Relaxed structures: amorphous La57Zr24Si19 oxide

A learned potential made each cell by melting and quenching, and DFT then relaxed it at 0 K.

A cell of the glass, with its volume free (La22O65Si7Zr9), relaxed in r2SCAN+rVV10:
103
Lattice="11.5006 0 0 0 11.5006 0 0 0 11.5006" pbc="T T T"
Si 4.083 7.135 0.064
O 6.344 3.644 0.245
O 1.056 9.724 0.317
O 9.873 9.703 0.326
O 11.074 0.528 0.355
La 0.746 5.334 0.368
Zr 9.197 7.826 0.971
Zr 3.085 10.05 1.04
La 9.632 2.636 1.054
Zr 4.35 4.511 1.268
O 7.45 9.027 1.34
O 0.776 2.502 1.535
O 4.079 2.533 1.537
O 8.045 6.21 1.526
O 11.037 7.072 1.453
O 4.935 10.825 1.516
O 4.638 6.851 1.575
O 7.551 1.111 1.687
Zr 5.59 1.176 1.852
O 2.289 0.141 2.068
O 2.52 4.996 2.082
O 10.686 4.337 2.225
O 2.696 8.649 2.329
Zr 0.339 0.739 2.574
La 8.627 10.732 2.655
O 10.932 10.511 2.969
O 9.901 1.48 3.104
La 6.57 7.589 3.064
O 5.028 4.943 3.199
La 0.437 8.533 3.153
O 9.267 8.193 3.253
La 9.746 5.787 3.519
La 3.196 6.697 3.603
La 1.222 3.78 3.695
O 5.367 1.49 3.823
O 0.762 6.16 4.147
O 0.835 1.365 4.38
O 4.81 8.085 4.519
La 3.22 0.616 4.606
O 7.745 9.959 4.671
La 5.156 3.55 5.006
O 7.782 6.711 5.041
O 2.212 9.812 4.962
O 2.977 2.969 5.093
O 8.912 4.254 5.138
O 11.047 8.43 5.325
La 9.907 2.185 5.376
Zr 8.99 8.518 5.483
O 0.073 3.846 5.842
O 4.782 10.791 5.881
Zr 3.792 9.133 5.967
O 2.72 7.146 6.094
O 6.788 3.774 6.725
Zr 8.219 5.381 6.665
La 0.358 6.428 6.725
La 0.487 10.313 6.651
O 4.196 5.025 6.836
O 9.511 10.053 6.821
O 2.384 0.601 6.882
La 6.957 10.893 6.909
O 9.555 6.918 6.964
O 11.037 1.062 7.059
Si 3.667 6.484 7.235
O 7.329 8.52 7.194
O 5.336 1.639 7.31
La 1.339 2.567 7.306
O 8.007 1.59 7.434
O 4.853 7.651 7.469
Si 6.66 2.488 7.68
O 2.834 9.746 7.814
O 6.812 6.033 8.126
Si 6.384 7.609 8.144
O 0.298 8.348 8.087
O 9.208 4.453 8.348
Zr 3.711 0.148 8.447
O 2.844 6.365 8.607
O 5.408 10.641 8.667
La 9.458 8.722 8.867
O 0.218 5.302 8.994
La 9.71 0.87 9.053
O 3.055 2.12 9.088
O 6.402 3.097 9.225
La 4.075 4.264 9.22
O 11.203 2.764 9.306
Si 10.518 4.265 9.335
O 8.149 10.635 9.312
La 1.961 8.624 9.62
O 6.623 8.009 9.683
O 11.214 10.484 9.673
O 3.033 11.108 10.399
La 7.574 5.578 10.523
O 8.282 2.082 10.622
O 9.154 7.177 10.589
Si 6.705 2.394 10.734
La 6.328 10.165 10.762
O 9.998 4.476 10.891
O 4.935 5.888 10.852
O 5.709 1.169 11.033
O 2.916 4.035 11.158
O 4.24 8.708 11.161
Si 11.2 10.488 11.317
La 2.342 1.78 11.411
O 2.479 6.907 11.353

A cell of the glass, with its volume free (La20O62Si7Zr9), relaxed in r2SCAN+rVV10:
98
Lattice="11.3155 0 0 0 11.3155 0 0 0 11.3155" pbc="T T T"
O 6.332 7.909 0.126
O 10.039 3.681 0.221
Zr 6.259 3.742 0.387
O 5.51 10.515 0.4
La 3.673 0.908 0.485
O 8.796 9.091 0.642
O 4.813 5.193 0.688
O 0.21 8.848 1.015
O 1.29 4.726 1.137
O 10.586 0.487 1.215
Zr 4.609 7.119 1.25
O 4.915 2.611 1.452
O 1.925 10.998 1.508
La 8.235 6.979 1.625
O 1.346 2.153 1.672
Si 0.711 0.68 1.934
Si 5.425 10.19 1.978
O 7.505 3.919 2.121
O 10.865 6.654 2.051
La 3.19 4.061 2.359
O 4.456 8.931 2.425
Si 11.243 8.19 2.485
O 7.451 1.249 2.712
O 3.31 6.339 2.671
O 6.856 9.91 2.68
O 4.573 0.022 2.791
O 6.253 6.884 2.875
Si 8.113 2.693 3.004
O 9.715 2.6 3.204
O 9.909 8.732 3.25
La 10.829 4.702 3.355
O 1.238 8.367 3.391
O 0.387 0.228 3.473
La 8.946 10.905 3.464
O 8.72 5.928 3.876
La 2.428 10.42 3.947
La 5.422 1.551 4.348
O 1.63 3.9 4.304
La 5.96 8.636 4.433
O 7.445 3.003 4.507
O 4.515 3.743 4.549
La 6.492 5.17 4.61
La 2.266 6.659 4.88
O 3.101 1.318 4.961
O 7.966 9.459 5.213
La 11.314 1.713 5.27
O 0.035 6.069 5.268
La 9.479 7.454 5.431
O 4.605 6.78 5.516
O 9.166 0.75 5.591
O 2.192 8.869 5.815
Zr 2.927 3.254 5.888
O 9.937 3.47 6.102
O 6.456 1.014 6.438
Zr 8.232 2.514 6.413
O 6.922 6.923 6.396
O 0.921 11.121 6.364
O 2.543 5.065 6.84
O 6.982 4.025 6.947
Si 5.361 7.3 6.866
O 5.245 8.92 6.914
Si 1.189 9.593 6.888
O 1.199 2.658 6.989
O 11.02 8.842 6.973
La 7.925 10.51 7.303
La 0.076 4.85 7.504
O 9.513 6.443 7.584
O 3.835 2.672 7.678
O 8.386 1.537 8.249
O 2.072 9.817 8.246
O 5.008 6.634 8.293
La 1.843 0.994 8.516
La 7.347 5.618 8.525
La 5.724 1.652 8.687
Zr 10.383 7.88 8.773
O 0.8 7.001 8.877
La 3.516 4.659 9.041
O 6.315 10.505 9.05
O 8.296 8.595 9.064
O 9.247 4.074 9.185
La 4.104 9.233 9.188
O 3.825 0.225 9.535
O 11.042 9.615 9.621
O 5.629 3.916 9.677
O 1.15 4.588 9.727
O 11.226 1.663 9.962
Zr 9.121 1.877 10.077
O 8.742 11.205 10.416
O 2.664 2.565 10.478
O 10.032 6.347 10.54
Si 9.373 4.857 10.629
Zr 7.281 9.535 10.588
O 7.284 2.216 10.8
O 3.376 7.638 11.018
Zr 0.838 3.208 11.126
O 7.831 5.218 11.099
La 1.14 6.74 11.231
Zr 10.338 10.192 11.298

A cell of the glass, with its volume free (La22O65Si7Zr9), relaxed in r2SCAN+rVV10:
103
Lattice="11.5224 0 0 0 11.5224 0 0 0 11.5224" pbc="T T T"
La 5.78 2.329 0.396
Si 0.644 6.492 0.392
O 4.604 0.006 0.63
La 1.219 2.712 0.576
La 3.653 5.458 0.644
La 0.305 10.297 0.81
O 10.464 0.704 0.904
La 5.229 9.066 0.858
O 2.037 0.576 1.024
O 7.99 3.324 1.026
O 9.453 9.287 1.064
O 3.425 3.099 1.239
O 0.337 7.813 1.24
O 10.694 3.51 1.35
O 1.222 5.347 1.418
La 7.28 5.42 1.66
Si 3.383 11.479 1.722
O 7.51 0.596 1.793
O 3.028 9.896 1.883
O 9.576 5.919 2.276
O 4.1 7.385 2.347
O 6.855 7.915 2.47
La 9.486 1.809 2.615
O 4.951 4.973 2.579
O 6 2.622 2.922
Zr 11.138 4.794 2.875
La 9.821 8.164 2.974
O 3.922 0.675 3.121
O 1.11 3.117 3.229
La 2.125 8.16 3.237
O 0.162 9.686 3.175
O 5.897 10.208 3.251
Zr 6.333 0.721 3.413
La 3.602 3.128 3.519
Si 6.718 8.919 3.771
O 0.398 6.45 3.936
Zr 5.099 6.37 3.976
O 7.089 5.748 4.243
O 10.312 3.704 4.368
O 7.927 1.221 4.519
O 8.158 9.181 4.476
O 10.781 0.966 4.657
O 5.816 8.169 4.929
O 3.109 10.101 4.949
La 6.927 3.617 5.067
O 3.362 6.77 5.087
Zr 0.432 2.626 5.152
La 0.654 10.596 5.197
O 1.949 1.136 5.328
O 5.329 1.589 5.303
O 4.775 4.68 5.297
Zr 3.738 0.383 5.548
Si 0.208 6.922 5.529
O 2.192 3.73 5.617
O 1.119 8.273 5.599
O 10.144 7.215 5.659
La 7.93 7.371 6.329
La 9.169 0.513 6.424
Zr 3.126 5.196 6.462
O 0.851 5.783 6.504
La 3.732 8.595 6.586
O 8.207 2.664 7.031
O 10.739 10.422 7.05
O 7.434 5.15 7.102
O 11.273 2.088 7.176
O 4.229 0.04 7.449
O 5.689 7.918 7.766
O 7.273 10.983 7.781
Si 8.337 4.053 7.923
O 4.129 4.192 8.087
O 2.896 6.731 8.105
O 2.208 9.507 8.104
La 6.153 1.538 8.263
O 2.094 2.495 8.332
O 9.75 4.656 8.401
Si 0.543 1.935 8.596
O 8.109 8.088 8.575
Zr 0.18 9.762 8.711
La 0.502 5.607 8.815
O 11.321 7.794 8.911
Zr 6.547 9.408 8.866
O 0.808 0.384 9.037
Si 3.267 3.313 9.164
O 7.447 3.673 9.25
La 6.158 5.839 9.461
La 3.128 11.43 9.622
Zr 2.963 8.104 9.705
O 4.54 9.606 9.686
O 4.255 2.158 9.774
O 11.444 2.8 9.832
O 10.39 10.127 10.182
O 6.874 0.98 10.253
O 2.464 4.184 10.255
O 1.777 9.583 10.544
La 9.37 7.888 10.558
O 1.83 6.768 10.826
O 4.541 7.256 10.789
O 7.129 9.312 10.806
La 9.405 3.957 10.867
O 10.935 5.894 11.024
O 7.979 6.029 10.973
O 5.595 4.624 11.302
La 8.543 11.221 11.383

A cell of the glass, with its volume free (La20O62Si7Zr9), relaxed in r2SCAN+rVV10:
98
Lattice="11.2097 0 0 0 11.2097 0 0 0 11.2097" pbc="T T T"
O 10.26 4.181 0.215
La 8.286 5.384 0.25
O 10.699 9.575 0.633
La 1.433 1.974 0.71
O 3.509 6.768 0.659
Zr 8.784 9.046 0.691
Si 5.693 2.907 1.046
O 1.673 4.224 1.105
La 1.365 8.012 1.083
O 5.565 1.287 1.402
O 7.226 3.465 1.397
La 5.56 7.853 1.442
O 7.663 10.815 1.44
La 9.034 1.766 1.504
O 9.689 7.266 1.469
Zr 3.833 11.176 1.594
O 1.973 10.268 1.694
O 4.762 3.692 2.12
O 11.188 1.781 2.491
O 2.899 1.321 2.721
La 3.21 5.349 2.721
O 7.844 8.772 2.689
O 0.506 6.301 2.759
O 4.584 9.763 2.849
Si 10.223 6.956 3.01
O 6.204 6.476 3.108
Si 7.866 10.366 3.061
O 3.233 7.642 3.17
O 9.271 11.181 3.288
La 11.023 4.015 3.403
La 0.534 10.925 3.444
O 8.914 2.886 3.543
O 9.257 5.773 3.609
La 7.017 4.269 3.942
O 10.432 8.306 3.944
Si 3.702 8.941 4.016
O 1.989 4.191 4.35
O 7.011 10.569 4.402
La 3.915 2.382 4.566
O 2.381 9.751 4.579
O 6.237 2.11 4.797
O 4.731 4.658 4.921
La 6.993 7.834 4.926
O 4.789 8.733 5.195
La 8.479 1.38 5.31
O 0.665 0.704 5.897
O 3.639 0.635 5.955
O 9.375 10.098 6.032
O 11.078 3.5 6.056
O 0.301 6.444 6.077
Zr 10.439 8.302 6.118
O 8.079 3.703 6.31
Zr 1.559 4.818 6.262
O 8.78 7.157 6.292
Si 4.765 5.247 6.443
La 5.532 10.797 6.494
O 5.997 6.293 6.584
Zr 2.15 10.593 6.567
O 3.277 5.896 6.724
O 2.322 3.005 6.992
O 0.955 9.016 7.068
La 9.672 5.174 7.25
O 7.497 0.755 7.451
Zr 0.582 2.093 7.476
O 5.005 4.036 7.535
O 6.892 9.14 7.561
O 3.6 9.597 7.713
Zr 8.576 10.178 7.893
La 7.061 3.15 8.235
O 0.813 5.14 8.269
O 9.909 8.661 8.252
O 1.849 0.379 8.418
O 10.1 0.624 8.353
La 2.083 7.327 8.386
O 10.11 3.042 8.602
O 4.958 0.573 8.781
La 6.606 7.16 8.777
La 3.587 2.693 9.057
O 8.022 5.256 9.088
O 4.295 7.173 9.34
Si 9.751 1.761 9.536
O 1.34 2.815 9.627
Zr 3.505 10.441 9.564
La 0.025 10.127 9.651
O 3.133 4.907 10.008
O 8.252 1.976 10.12
O 2.055 9.136 10.11
O 8.491 10.172 10.077
Zr 0.81 4.734 10.422
O 0.803 6.732 10.435
La 6.5 0.347 10.516
Si 4.158 6.042 10.535
O 5.526 2.872 10.62
O 10.596 1.194 10.812
O 3.195 0.812 10.938
O 5.705 5.773 10.963
O 7.518 7.72 11.071
O 4.82 9.926 11.139

A cell of the glass, with its volume free (La22O65Si7Zr9), relaxed in r2SCAN+rVV10:
103
Lattice="11.5902 0 0 0 11.5902 0 0 0 11.5902" pbc="T T T"
O 6.582 3.935 0.018
Zr 3.249 5.564 0.044
O 11.196 6.413 0.121
O 8.313 0.396 0.224
O 1.454 4.323 0.362
O 11.565 1.268 0.456
O 5.042 6.341 0.526
O 10.263 9.136 0.451
Zr 6.156 8.071 0.609
Si 5.422 3.039 0.676
O 10.499 3.955 0.709
O 2.886 11.399 0.705
La 8.396 5.251 0.933
O 4.104 3.849 1.244
O 4.69 9.43 1.285
O 1.005 9.213 1.732
Zr 11.131 7.83 1.799
O 7.49 9.394 1.846
La 5.899 11.484 1.777
O 2.616 6.394 1.895
O 6.073 2.258 1.964
La 9.304 10.955 2.218
O 6.794 6.908 2.273
O 9.588 6.47 2.504
La 11.445 2.441 2.577
La 2.855 10.037 2.828
O 7.381 4.441 2.966
La 5.193 5.383 3.043
O 9.271 2.659 3.225
O 10.004 8.952 3.165
Zr 8.229 7.932 3.28
Si 2.232 6.747 3.414
O 11.078 0.196 3.481
O 7.472 0.44 3.49
O 0.692 7.217 3.627
Zr 7.214 2.518 3.668
O 1.994 2.826 3.721
O 4.645 11.414 3.848
O 3.302 7.854 3.977
O 0.033 4.425 4.118
O 2.569 5.385 4.322
O 5.262 3.269 4.47
O 1.824 11.454 4.479
Si 1.54 4.112 4.628
La 9.37 4.694 4.594
O 7.374 8.888 4.77
Si 0.249 11.437 4.899
O 9.057 6.908 5.142
La 3.468 1.528 5.169
O 6.007 6.083 5.297
O 7.584 3.352 5.574
O 11.448 10 5.615
La 6.445 10.813 5.573
La 11.222 7.76 5.802
O 11.308 0.94 5.998
O 1.617 3.722 6.191
Zr 5.693 4.271 6.313
La 4.066 7.642 6.299
Zr 7.631 7.662 6.548
O 8.113 0.326 6.64
O 1.852 6.919 6.9
O 4.697 0.128 6.954
O 4.158 3.096 6.976
O 10.078 4.104 7.022
O 6.021 8.734 6.965
O 2.199 0.509 7.242
O 9.161 8.777 7.178
O 3.056 9.523 7.502
La 8.356 2.36 7.568
O 4.723 5.753 7.604
La 10.022 10.893 7.553
Si 3.37 11.091 7.739
La 0.651 2.194 7.755
O 6.496 3.655 8.103
O 8.064 6.348 8.111
La 2.71 4.816 8.257
O 10.864 6.994 8.42
Zr 9.866 5.271 8.583
O 10.292 1.452 8.823
La 1.413 8.143 8.868
La 4.901 1.979 8.965
O 11.296 9.784 9.324
O 3.726 11.378 9.326
O 2.341 2.473 9.388
O 7.306 1.293 9.563
O 8.397 10.451 9.593
La 6.263 5.546 9.658
O 11.428 4.41 9.824
La 9.37 8.387 9.91
O 8.715 4.352 9.969
O 4.179 4.398 10.129
O 2.316 6.335 10.053
O 5.155 8.392 10.427
Si 7.496 11.504 10.428
O 2.279 9.236 10.661
La 9.607 2.227 10.847
Zr 4.069 10.008 10.882
O 6.096 10.903 10.98
O 7.709 7.117 11.139
O 4.828 1.823 11.366
Si 0.004 4.848 11.411
La 0.56 10.546 11.442
La 2.451 2.098 11.582

A cell of the glass, with its volume free (La22O65Si7Zr9), relaxed in r2SCAN+rVV10:
103
Lattice="11.5889 0 0 0 11.5889 0 0 0 11.5889" pbc="T T T"
O 1.436 9.914 0.285
O 2.339 1.154 0.431
O 7.435 9.523 0.521
O 5.757 7.314 0.594
O 4.515 11.129 0.745
O 7.642 0.861 0.785
La 1.262 3.392 0.769
O 10.302 0.06 1.042
O 9.521 6.566 1.203
O 10.548 2.819 1.341
Zr 7.876 7.669 1.319
La 4.08 8.956 1.315
Si 3.47 0.592 1.44
O 2.582 5.291 1.532
La 4.908 4.433 1.623
Zr 8.585 10.78 1.61
La 11.54 8.528 1.82
O 4.329 1.87 2.022
O 7.032 3.636 2.11
O 9.199 8.925 2.399
La 9.155 4.483 2.507
O 2.331 8.373 2.714
O 2.871 11.519 2.825
La 6.62 1.674 3.013
O 1.447 2.58 3.005
Zr 2.375 6.378 3.147
O 4.512 6.617 3.13
O 7.172 6.743 3.059
La 11.279 1.08 3.192
O 0.346 6.654 3.184
O 5.675 9 3.155
O 7.942 11.183 3.431
O 0.011 10.188 3.498
Si 5.795 7.458 3.686
O 4.615 3.544 3.774
O 9.284 2.383 3.85
Zr 3.105 2.062 4.051
O 9.942 5.313 4.504
La 2.127 9.859 4.568
La 9.716 9.694 4.949
O 4.66 0.922 4.997
O 2.103 5.775 4.981
O 1.548 0.791 5.168
O 7.639 3.936 5.171
La 6.094 10.524 5.205
Si 8.62 2.605 5.347
Zr 11.523 6.279 5.27
O 6.023 7.532 5.28
O 10.601 0.264 5.515
O 7.481 1.407 5.531
La 8.06 6.188 5.706
O 2.952 3.08 5.807
O 0.811 8.159 5.764
La 5.445 3.247 5.951
O 9.923 7.558 6.022
O 4.105 9.716 6.205
Si 0.423 0.359 6.323
O 7.85 9.907 6.419
O 9.586 2.662 6.629
O 4.643 5.239 6.707
O 1.189 10.539 6.743
Zr 2.587 4.891 6.815
O 0.449 5.074 6.818
La 3.392 0.154 7.18
La 4.858 7.445 7.482
O 10.294 10.051 7.493
Zr 0.18 8.767 7.64
La 8.871 0.56 7.709
O 0.345 1.187 7.687
O 7.191 6.662 7.774
O 4.418 2.297 7.985
O 2.727 6.648 8.01
O 5.837 0.118 8.076
O 7.048 2.518 8.195
La 11.334 3.434 8.433
La 8.435 8.672 8.46
Si 5.77 1.647 8.641
O 2.44 3.922 8.622
O 9.504 4.903 8.77
O 10.553 7.781 8.897
O 2.869 0.389 9.343
La 7.402 4.628 9.291
O 1.281 9.393 9.299
O 8.183 10.779 9.466
O 5.92 8.623 9.663
O 9.998 1.558 9.823
Zr 3.181 2.379 9.818
O 5.307 6.031 9.902
O 5.432 1.692 10.223
O 1.152 2.317 10.187
La 2.657 5.817 10.213
La 0.689 0.144 10.279
La 10.328 6.162 10.547
La 6.2 10.941 10.523
O 0.504 4.814 10.564
Si 6.112 7.273 10.564
O 7.755 6.996 10.706
O 3.192 8.183 10.819
Si 1.668 8.759 10.75
O 3.563 3.76 11.236
O 8.511 3.814 11.241
O 0.716 7.519 11.223
Zr 9.225 2.019 11.574
